Relaxed surfaces of Ni4B3 (P21/c)

Miller indices refer to the conventional cell with roughly a = 8.2 Å, b = 4.0 Å, c = 7.7 Å, beta = 110.7°. A slab's termination, or an adsorbate's site, needn't be the most stable one. Unless it was free, the lattice is the bulk crystal's, which may come from another functional.

A (001) slab (12 B and 16 Ni atoms), relaxed in RPBE:
28
Lattice="4.07 0 0 0 8.1735 0 0 0 20.1866" pbc="T T F"
Ni 2.588 7.978 7.064
Ni 2.56 2.427 7.263
Ni 0.513 6.448 7.264
B 0.595 3.002 7.51
B 1.508 4.519 7.652
B 2.462 6.074 7.665
Ni 0.534 1.011 8.044
Ni 3.543 4.491 8.251
B 1.516 7.469 8.704
B 2.552 0.915 8.768
B 3.586 2.551 9.007
Ni 3.521 7.178 9.423
Ni 1.54 2.981 9.46
Ni 1.471 5.536 9.572
Ni 3.506 1.326 10.615
Ni 3.575 3.881 10.726
Ni 1.486 7.857 10.764
B 1.551 4.311 11.18
B 0.517 5.946 11.418
B 3.551 7.567 11.483
Ni 1.508 2.371 11.936
Ni 2.569 5.851 12.143
B 0.427 0.788 12.522
B 3.543 2.343 12.535
B 2.63 3.859 12.677
Ni 2.548 0.413 12.923
Ni 0.525 4.435 12.924
Ni 0.553 7.057 13.123

A (001) slab with C added as an adsorbate (24 B, 1 C and 32 Ni atoms), relaxed in RPBE with the first 28 atoms held:
57
Lattice="8.14 0 0 0 8.1735 0 0 0 20.1866" pbc="T T F"
Ni 2.588 7.978 5.814
Ni 6.658 7.978 5.814
Ni 2.56 2.427 6.013
Ni 6.63 2.427 6.013
Ni 0.513 6.448 6.014
Ni 4.583 6.448 6.014
B 0.595 3.002 6.26
B 4.665 3.002 6.26
B 1.508 4.519 6.402
B 5.578 4.519 6.402
B 2.462 6.074 6.415
B 6.532 6.074 6.415
Ni 0.534 1.011 6.794
Ni 4.604 1.011 6.794
Ni 3.543 4.491 7.001
Ni 7.613 4.491 7.001
B 2.552 0.915 7.518
B 6.622 0.915 7.518
B 1.516 7.469 7.454
B 5.586 7.469 7.454
B 3.586 2.551 7.757
B 7.656 2.551 7.757
Ni 1.54 2.981 8.21
Ni 5.61 2.981 8.21
Ni 3.521 7.178 8.173
Ni 7.591 7.178 8.173
Ni 1.471 5.536 8.322
Ni 5.541 5.536 8.322
Ni 3.481 1.369 9.399
Ni 7.598 1.365 9.367
Ni 3.539 4.006 9.445
Ni 7.635 3.899 9.463
Ni 1.475 7.912 9.467
Ni 5.561 7.897 9.486
B 1.516 4.307 9.933
B 5.576 4.279 9.925
B 4.52 5.892 10.107
B 0.446 6 10.088
B 3.566 7.581 10.187
B 7.618 7.609 10.214
Ni 5.584 2.339 10.671
Ni 2.492 5.933 10.821
Ni 6.592 5.872 10.818
Ni 1.613 2.517 10.971
B 4.573 0.619 11.204
B 0.461 0.848 11.243
B 7.618 2.38 11.277
B 6.655 3.869 11.399
Ni 2.523 0.313 11.644
Ni 6.638 0.394 11.662
B 3.739 1.982 11.687
Ni 4.576 4.429 11.687
Ni 0.413 4.588 11.653
Ni 4.597 6.939 11.844
Ni 0.514 7.085 11.855
B 2.356 4.359 12.012
C 3.161 3.182 12.288

A (001) slab with C added as an adsorbate (24 B, 1 C and 32 Ni atoms), relaxed in RPBE with the first 28 atoms held:
57
Lattice="8.14 0 0 0 8.1735 0 0 0 20.1866" pbc="T T F"
Ni 2.588 7.978 5.814
Ni 6.658 7.978 5.814
Ni 2.56 2.427 6.013
Ni 6.63 2.427 6.013
Ni 0.513 6.448 6.014
Ni 4.583 6.448 6.014
B 0.595 3.002 6.26
B 4.665 3.002 6.26
B 1.508 4.519 6.402
B 5.578 4.519 6.402
B 2.462 6.074 6.415
B 6.532 6.074 6.415
Ni 0.534 1.011 6.794
Ni 4.604 1.011 6.794
Ni 3.543 4.491 7.001
Ni 7.613 4.491 7.001
B 2.552 0.915 7.518
B 6.622 0.915 7.518
B 1.516 7.469 7.454
B 5.586 7.469 7.454
B 3.586 2.551 7.757
B 7.656 2.551 7.757
Ni 1.54 2.981 8.21
Ni 5.61 2.981 8.21
Ni 3.521 7.178 8.173
Ni 7.591 7.178 8.173
Ni 1.471 5.536 8.322
Ni 5.541 5.536 8.322
Ni 3.516 1.322 9.362
Ni 7.567 1.294 9.361
Ni 3.572 3.869 9.473
Ni 7.633 3.868 9.478
Ni 1.503 7.835 9.545
Ni 5.548 7.792 9.571
B 1.533 4.284 9.913
B 5.627 4.319 9.942
B 0.513 5.932 10.186
B 4.615 5.921 10.211
B 3.567 7.56 10.177
B 7.655 7.535 10.274
Ni 1.503 2.336 10.647
Ni 5.619 2.348 10.671
Ni 2.588 5.773 10.944
Ni 6.645 5.86 10.969
B 4.525 0.763 11.202
B 3.6 2.355 11.245
B 0.416 0.753 11.255
B 7.634 2.328 11.28
B 2.624 3.789 11.396
B 6.706 3.84 11.445
Ni 6.617 0.349 11.697
Ni 0.526 4.386 11.677
Ni 4.615 4.377 11.688
Ni 2.564 0.49 11.776
Ni 0.739 7.03 11.971
Ni 4.383 7.051 11.998
C 2.537 6.959 12.498

A (001) slab (24 B and 32 Ni atoms), relaxed in RPBE with the first 28 atoms held:
56
Lattice="8.14 0 0 0 8.1735 0 0 0 20.1866" pbc="T T F"
Ni 2.588 7.978 5.814
Ni 6.658 7.978 5.814
Ni 2.56 2.427 6.013
Ni 6.63 2.427 6.013
Ni 0.513 6.448 6.014
Ni 4.583 6.448 6.014
B 0.595 3.002 6.26
B 4.665 3.002 6.26
B 1.508 4.519 6.402
B 5.578 4.519 6.402
B 2.462 6.074 6.415
B 6.532 6.074 6.415
Ni 0.534 1.011 6.794
Ni 4.604 1.011 6.794
Ni 3.543 4.491 7.001
Ni 7.613 4.491 7.001
B 2.552 0.915 7.518
B 6.622 0.915 7.518
B 1.516 7.469 7.454
B 5.586 7.469 7.454
B 3.586 2.551 7.757
B 7.656 2.551 7.757
Ni 1.54 2.981 8.21
Ni 5.61 2.981 8.21
Ni 3.521 7.178 8.173
Ni 7.591 7.178 8.173
Ni 1.471 5.536 8.322
Ni 5.541 5.536 8.322
Ni 3.503 1.327 9.366
Ni 7.572 1.329 9.365
Ni 3.572 3.878 9.478
Ni 7.644 3.882 9.476
Ni 1.486 7.861 9.513
Ni 5.557 7.86 9.512
B 1.549 4.314 9.928
B 5.62 4.313 9.929
B 0.518 5.949 10.167
B 4.588 5.949 10.167
B 3.552 7.569 10.236
B 7.621 7.571 10.232
Ni 1.509 2.377 10.686
Ni 5.577 2.374 10.689
Ni 2.569 5.852 10.894
Ni 6.64 5.854 10.891
B 0.428 0.793 11.27
B 4.498 0.79 11.271
B 3.544 2.349 11.28
B 7.615 2.348 11.285
B 2.63 3.865 11.426
B 6.701 3.864 11.427
Ni 2.547 0.417 11.672
Ni 6.618 0.416 11.672
Ni 0.526 4.44 11.672
Ni 4.596 4.439 11.672
Ni 0.554 7.063 11.87
Ni 4.626 7.06 11.873

A (100) slab (12 B and 16 Ni atoms), relaxed in RPBE with the first 14 atoms held:
28
Lattice="4.07 0 0 0 7.8434 0 0 0 20.4529" pbc="T T F"
Ni 0.549 3.234 9.072
Ni 1.486 7.155 9.072
B 0.489 1.122 9.372
B 1.546 5.044 9.372
Ni 2.561 1.725 9.645
Ni 3.544 5.647 9.645
B 1.507 0.401 10.814
B 0.528 4.323 10.814
Ni 2.539 3.832 11.159
Ni 3.566 7.754 11.159
Ni 0.504 2.213 11.376
Ni 1.531 6.134 11.376
B 2.563 1.722 11.721
B 3.542 5.643 11.721
B 0.515 3.191 7.082
B 1.52 7.112 7.082
Ni 1.484 1.306 7.41
Ni 0.551 5.228 7.41
Ni 2.54 3.668 7.499
Ni 3.565 7.59 7.499
B 3.563 1.832 7.691
B 2.542 5.754 7.691
Ni 1.457 0.426 12.907
Ni 0.578 4.348 12.907
B 3.523 0.882 13.061
B 2.582 4.803 13.061
Ni 2.64 2.748 13.382
Ni 3.465 6.67 13.382

A (100) slab (12 B and 16 Ni atoms), relaxed in RPBE with the first 14 atoms held:
28
Lattice="4.07 0 0 0 7.8434 0 0 0 20.4529" pbc="T T F"
B 0.515 3.191 5.832
B 1.52 7.112 5.832
Ni 1.484 1.306 6.16
Ni 2.54 3.668 6.249
Ni 0.551 5.228 6.16
Ni 3.565 7.59 6.249
B 3.563 1.832 6.441
B 2.542 5.754 6.441
Ni 0.549 3.234 7.822
Ni 1.486 7.155 7.822
B 0.489 1.122 8.122
B 1.546 5.044 8.122
Ni 2.561 1.725 8.395
Ni 3.544 5.647 8.395
B 1.518 0.409 9.587
B 0.517 4.331 9.587
Ni 2.512 3.849 9.814
Ni 3.593 7.771 9.814
Ni 0.479 2.241 10.149
Ni 1.556 6.163 10.149
B 2.521 1.754 10.439
B 3.584 5.676 10.439
Ni 1.461 0.463 11.658
Ni 0.574 4.385 11.658
B 3.527 0.93 11.759
B 2.578 4.851 11.759
Ni 2.634 2.806 12.081
Ni 3.471 6.728 12.081

A (100) slab (12 B and 16 Ni atoms), relaxed in RPBE with the first 14 atoms held:
28
Lattice="4.07 0 0 0 7.8434 0 0 0 20.4529" pbc="T T F"
Ni 2.64 2.748 5.82
Ni 3.465 6.67 5.82
B 3.523 0.882 6.141
B 2.582 4.803 6.141
Ni 1.457 0.426 6.296
Ni 0.578 4.348 6.296
B 2.563 1.722 7.482
B 3.542 5.643 7.482
Ni 0.504 2.213 7.827
Ni 1.531 6.134 7.827
Ni 2.539 3.832 8.044
Ni 3.566 7.754 8.044
B 1.507 0.401 8.389
B 0.528 4.323 8.389
Ni 2.59 1.718 9.56
Ni 3.515 5.639 9.56
B 0.479 1.112 9.879
B 1.556 5.034 9.879
Ni 0.554 3.216 10.082
Ni 1.481 7.138 10.082
B 3.569 1.847 11.505
B 2.536 5.769 11.505
Ni 2.537 3.681 11.664
Ni 3.568 7.603 11.664
Ni 1.491 1.312 11.784
Ni 0.544 5.234 11.784
B 0.514 3.203 12.091
B 1.521 7.125 12.091

A (100) slab with C added as an adsorbate (24 B, 1 C and 32 Ni atoms), relaxed in RPBE with the first 28 atoms held:
57
Lattice="-8.14 0 0 -4.07 -7.8434 0 0 0 20.4529" pbc="T T F"
B -7.625 -4.653 5.832
B -3.555 -4.653 5.832
B -6.62 -0.731 5.832
B -2.55 -0.731 5.832
Ni -10.726 -6.537 6.16
Ni -6.656 -6.537 6.16
Ni -9.67 -4.175 6.249
Ni -5.6 -4.175 6.249
Ni -7.589 -2.616 6.16
Ni -3.519 -2.616 6.16
Ni -4.575 -0.254 6.249
Ni -0.505 -0.254 6.249
B -8.647 -6.012 6.441
B -4.577 -6.012 6.441
B -5.598 -2.09 6.441
B -1.528 -2.09 6.441
Ni -7.591 -4.61 7.822
Ni -3.521 -4.61 7.822
Ni -6.654 -0.688 7.822
Ni -2.584 -0.688 7.822
B -7.651 -6.721 8.122
B -3.581 -6.721 8.122
B -6.594 -2.8 8.122
B -2.524 -2.8 8.122
Ni -9.649 -6.118 8.395
Ni -5.579 -6.118 8.395
Ni -8.666 -2.197 8.395
Ni -4.596 -2.197 8.395
B -10.69 -7.438 9.584
B -6.608 -7.435 9.596
B -7.631 -3.503 9.584
B -3.545 -3.495 9.576
Ni -9.683 -4.001 9.812
Ni -5.64 -3.982 9.801
Ni -4.535 -0.064 9.799
Ni -0.474 -0.073 9.83
Ni -3.586 -5.6 10.084
Ni -7.646 -5.59 10.187
Ni -6.594 -1.66 10.187
Ni -2.534 -1.694 10.216
B -9.636 -6.089 10.413
B -5.618 -6.095 10.441
B -4.561 -2.205 10.449
B -8.639 -2.17 10.452
Ni -7.609 -3.491 11.648
Ni -6.631 -7.354 11.683
Ni -10.701 -7.339 11.706
B -8.62 -6.882 11.732
Ni -3.536 -3.565 11.701
B -9.66 -3.004 11.762
B -5.629 -2.928 11.751
B -4.562 -6.813 11.928
Ni -9.785 -5.087 12.145
Ni -5.508 -4.969 12.107
Ni -4.643 -1.098 12.05
Ni -0.597 -1.124 12.09
C -3.562 -5.581 12.226

A (100) slab with C added as an adsorbate (24 B, 1 C and 32 Ni atoms), relaxed in RPBE with the first 28 atoms held:
57
Lattice="-8.14 0 0 -4.07 -7.8434 0 0 0 20.4529" pbc="T T F"
B -7.625 -4.653 5.832
B -3.555 -4.653 5.832
B -6.62 -0.731 5.832
B -2.55 -0.731 5.832
Ni -10.726 -6.537 6.16
Ni -6.656 -6.537 6.16
Ni -9.67 -4.175 6.249
Ni -5.6 -4.175 6.249
Ni -7.589 -2.616 6.16
Ni -3.519 -2.616 6.16
Ni -4.575 -0.254 6.249
Ni -0.505 -0.254 6.249
B -8.647 -6.012 6.441
B -4.577 -6.012 6.441
B -5.598 -2.09 6.441
B -1.528 -2.09 6.441
Ni -7.591 -4.61 7.822
Ni -3.521 -4.61 7.822
Ni -6.654 -0.688 7.822
Ni -2.584 -0.688 7.822
B -7.651 -6.721 8.122
B -3.581 -6.721 8.122
B -6.594 -2.8 8.122
B -2.524 -2.8 8.122
Ni -9.649 -6.118 8.395
Ni -5.579 -6.118 8.395
Ni -8.666 -2.197 8.395
Ni -4.596 -2.197 8.395
B -10.674 -7.427 9.612
B -6.606 -7.444 9.581
B -7.611 -3.495 9.578
B -3.551 -3.508 9.589
Ni -4.53 -0.1 9.727
Ni -9.694 -3.992 9.803
Ni -5.608 -3.99 9.813
Ni -0.461 -0.063 9.795
Ni -7.629 -5.604 10.043
Ni -3.569 -5.589 10.209
Ni -6.608 -1.683 10.218
Ni -2.517 -1.661 10.178
B -5.58 -6.082 10.424
B -8.635 -2.207 10.445
B -4.571 -2.161 10.446
B -9.621 -6.169 10.492
Ni -10.763 -7.354 11.721
Ni -6.681 -7.338 11.7
B -4.605 -6.904 11.741
Ni -7.615 -3.554 11.7
Ni -3.555 -3.455 11.652
B -5.605 -2.97 11.768
B -1.556 -2.949 11.754
C -8.728 -6.806 11.93
Ni -4.701 -1.046 12.045
Ni -5.684 -5.075 12.129
Ni -9.647 -4.96 12.118
Ni -0.607 -1.111 12.053
B -7.689 -5.612 12.268
